Relaxed surfaces of Lu2NiAg (Fm-3m)

Miller indices refer to the conventional cell with roughly a = 6.8 Å. A slab's termination, or an adsorbate's site, needn't be the most stable one. Unless it was free, the lattice is the bulk crystal's, which may come from another functional.

A (110) slab (4 Ag, 8 Lu and 4 Ni atoms), relaxed in RPBE with the first 8 atoms held:
16
Lattice="4.9294 0 0 0 6.9713 0 0 0 22.6342" pbc="T T F"
Ag 2.465 0 10.085
Lu 0 1.743 10.085
Ni 2.465 3.486 10.085
Lu 0 5.228 10.085
Ni 0 0 12.549
Lu 2.465 1.743 12.549
Ag 0 3.486 12.549
Lu 2.465 5.228 12.549
Ag 0 3.486 7.604
Lu 2.465 1.71 7.668
Lu 2.465 5.261 7.668
Ni 0 0 8
Ni 2.465 3.486 14.634
Ag 2.465 0 15.03
Lu 0 1.776 14.966
Lu 0 5.196 14.966

A (110) slab (4 Ag, 8 Lu and 4 Ni atoms), relaxed in RPBE with the first 8 atoms held:
16
Lattice="4.9294 0 0 0 6.9713 0 0 0 22.6342" pbc="T T F"
Lu 2.465 1.71 6.418
Ag 0 3.486 6.354
Lu 2.465 5.261 6.418
Ni 0 0 6.75
Ag 2.465 0 8.835
Lu 0 1.743 8.835
Ni 2.465 3.486 8.835
Lu 0 5.228 8.835
Lu 2.465 1.731 11.334
Ag 0 3.486 11.343
Lu 2.465 5.24 11.334
Ni 0 0 11.569
Ni 2.465 3.486 13.417
Ag 2.465 0 13.791
Lu 0 1.782 13.779
Lu 0 5.189 13.779

A (110) slab with H added as an adsorbate (8 Ag, 1 H, 16 Lu and 8 Ni atoms), relaxed in RPBE with the first 16 atoms held:
33
Lattice="4.9294 6.9713 0 -4.9294 6.9713 0 0 0 22.6342" pbc="T T F"
Ag 0 3.486 6.354
Lu -2.465 5.261 6.418
Lu 2.465 5.261 6.418
Lu -2.465 8.681 6.418
Lu 2.465 8.681 6.418
Ag 0 10.457 6.354
Ni 0 0 6.75
Ni 0 6.971 6.75
Lu 0 1.743 8.835
Ni -2.465 3.486 8.835
Ni 2.465 3.486 8.835
Lu 0 5.228 8.835
Ag -2.465 6.971 8.835
Ag 2.465 6.971 8.835
Lu 0 8.714 8.835
Lu 0 12.2 8.835
Lu -2.48 5.239 11.33
Lu 2.451 5.237 11.335
Lu -2.479 8.705 11.335
Lu 2.45 8.703 11.33
Ag -0.017 10.457 11.347
Ag -0.007 3.486 11.352
Ni 4.908 6.947 11.54
Ni -0.021 6.996 11.54
Ni 2.377 10.457 13.395
Ni 2.365 3.486 13.537
Lu 0.002 1.8 13.799
Lu 0.002 5.171 13.799
Ag -2.48 6.938 13.788
Ag 2.449 7.004 13.788
Lu -0.037 8.75 13.778
Lu -0.037 12.163 13.778
H 1.128 3.486 14.732

A (110) slab with H added as an adsorbate (8 Ag, 1 H, 16 Lu and 8 Ni atoms), relaxed in RPBE with the first 16 atoms held:
33
Lattice="4.9294 6.9713 0 -4.9294 6.9713 0 0 0 22.6342" pbc="T T F"
Ag 0 3.486 6.354
Lu -2.465 5.261 6.418
Lu 2.465 5.261 6.418
Lu -2.465 8.681 6.418
Lu 2.465 8.681 6.418
Ag 0 10.457 6.354
Ni 0 0 6.75
Ni 0 6.971 6.75
Lu 0 1.743 8.835
Ni -2.465 3.486 8.835
Ni 2.465 3.486 8.835
Lu 0 5.228 8.835
Ag -2.465 6.971 8.835
Ag 2.465 6.971 8.835
Lu 0 8.714 8.835
Lu 0 12.2 8.835
Lu -2.465 5.237 11.332
Lu 2.466 5.235 11.33
Lu -2.465 8.706 11.332
Lu 2.466 8.707 11.33
Ag 0.001 3.465 11.357
Ag 0.001 10.477 11.357
Ni 0 6.971 11.527
Ni 4.928 6.971 11.486
Ni -2.465 3.487 13.414
Ni 2.464 3.485 13.414
Lu 0 1.691 13.801
Lu 0 5.139 13.778
Ag -2.366 6.971 13.772
Ag 2.365 6.971 13.766
Lu 0 8.804 13.778
Lu 0 12.252 13.801
H -4.923 6.971 15.104

A (110) slab with H added as an adsorbate (8 Ag, 1 H, 16 Lu and 8 Ni atoms), relaxed in RPBE with the first 16 atoms held:
33
Lattice="4.9294 6.9713 0 -4.9294 6.9713 0 0 0 22.6342" pbc="T T F"
Ag 0 3.486 6.354
Lu -2.465 5.261 6.418
Lu 2.465 5.261 6.418
Lu -2.465 8.681 6.418
Lu 2.465 8.681 6.418
Ag 0 10.457 6.354
Ni 0 0 6.75
Ni 0 6.971 6.75
Lu 0 1.743 8.835
Ni -2.465 3.486 8.835
Ni 2.465 3.486 8.835
Lu 0 5.228 8.835
Ag -2.465 6.971 8.835
Ag 2.465 6.971 8.835
Lu 0 8.714 8.835
Lu 0 12.2 8.835
Lu -2.465 5.2 11.347
Lu 2.465 5.279 11.311
Lu -2.465 8.663 11.311
Lu 2.465 8.743 11.347
Ag 0.058 3.486 11.395
Ag -0.058 10.457 11.395
Ni 0 0 11.598
Ni 0 6.971 11.598
Ni -2.465 3.486 13.46
Ni 2.465 3.486 13.492
Lu 0.119 1.783 13.819
Lu 0.119 5.188 13.819
Ag -2.465 6.813 13.789
Ag 2.465 7.129 13.789
Lu -0.119 8.754 13.819
Lu -0.119 12.16 13.819
H 2.465 3.486 15.054

A (110) slab with S added as an adsorbate (8 Ag, 16 Lu, 8 Ni and 1 S atoms), relaxed in RPBE with the first 16 atoms held:
33
Lattice="4.9294 6.9713 0 -4.9294 6.9713 0 0 0 22.6342" pbc="T T F"
Ag 0 3.486 6.354
Lu -2.465 5.261 6.418
Lu 2.465 5.261 6.418
Lu -2.465 8.681 6.418
Lu 2.465 8.681 6.418
Ag 0 10.457 6.354
Ni 0 0 6.75
Ni 0 6.971 6.75
Lu 0 1.743 8.835
Ni -2.465 3.486 8.835
Ni 2.465 3.486 8.835
Lu 0 5.228 8.835
Ag -2.465 6.971 8.835
Ag 2.465 6.971 8.835
Lu 0 8.714 8.835
Lu 0 12.2 8.835
Lu -2.477 5.24 11.318
Lu 2.442 5.232 11.312
Lu -2.487 8.711 11.312
Lu 2.452 8.703 11.318
Ag -0.071 3.486 11.388
Ag -0.026 10.457 11.369
Ni 0.009 0.058 11.486
Ni 0.009 6.914 11.486
Ni 2.386 3.486 13.375
Ni -2.224 3.486 13.513
Ag 2.466 6.928 13.74
Ag -2.463 7.015 13.74
Lu 0.002 1.782 13.783
Lu 0.002 5.189 13.783
Lu -0.017 8.758 13.842
Lu -0.017 12.156 13.842
S 1.301 10.457 15.305

A (110) slab with S added as an adsorbate (8 Ag, 16 Lu, 8 Ni and 1 S atoms), relaxed in RPBE with the first 16 atoms held:
33
Lattice="4.9294 6.9713 0 -4.9294 6.9713 0 0 0 22.6342" pbc="T T F"
Ag 0 3.486 6.354
Lu -2.465 5.261 6.418
Lu 2.465 5.261 6.418
Lu -2.465 8.681 6.418
Lu 2.465 8.681 6.418
Ag 0 10.457 6.354
Ni 0 0 6.75
Ni 0 6.971 6.75
Lu 0 1.743 8.835
Ni -2.465 3.486 8.835
Ni 2.465 3.486 8.835
Lu 0 5.228 8.835
Ag -2.465 6.971 8.835
Ag 2.465 6.971 8.835
Lu 0 8.714 8.835
Lu 0 12.2 8.835
Lu -2.465 5.25 11.32
Lu 2.465 8.645 11.293
Lu -2.465 8.735 11.317
Ag -0.049 3.519 11.394
Lu 2.465 5.209 11.395
Ag 0.049 10.49 11.394
Ni -4.89 6.925 11.656
Ni -0.039 6.925 11.656
Ni 2.465 10.376 13.406
Ni -2.465 10.402 13.467
Lu -0.075 1.776 13.747
Lu 0.075 8.747 13.747
Ag 2.465 6.902 13.811
Ag -2.465 7.2 13.767
Lu -0.073 5.18 13.896
Lu 0.073 12.152 13.896
S -2.465 4.924 15.12
